Relaxed crystal structures

AgIn2PSe2 (I-4m2), relaxed in r2SCAN+rVV10:
{"group": "I-4m2", "cell": {"a": 4.18, "c": 18.456}, "sites": [["Ag", "2a", 0, 0, 0], ["In", "4e", 0, 0, 0.3289], ["P", "2c", 0, 0.5, 0.25], ["Se", "4f", 0, 0.5, 0.5865]]}

In4Se3S2 (C2/m), relaxed in r2SCAN+rVV10:
{"group": "C2/m", "cell": {"a": 19.439, "b": 3.991, "c": 13.532, "beta": 106.56}, "sites": [["In", "4i", 0.3274, 0, -0.024], ["In", "4i", 0.0316, 0, 0.1787], ["In", "4i", 0.1817, 0, 0.4132], ["In", "4i", 0.3814, 0, 0.2682], ["S", "4i", 0.8097, 0, 0.1027], ["S", "4i", 0.4587, 0, 0.1058], ["Se", "4i", 0.1563, 0, 0.1505], ["Se", "4i", 0.0463, 0, 0.3726], ["Se", "4i", 0.7614, 0, 0.3802]]}

InGeSe (R-3m), relaxed in r2SCAN+rVV10:
{"group": "R-3m", "cell": {"a": 4.016, "c": 35.146}, "sites": [["In", "6c", 0, 0, 0.2529], ["Ge", "6c", 0, 0, 0.1784], ["Se", "6c", 0, 0, 0.3779]]}
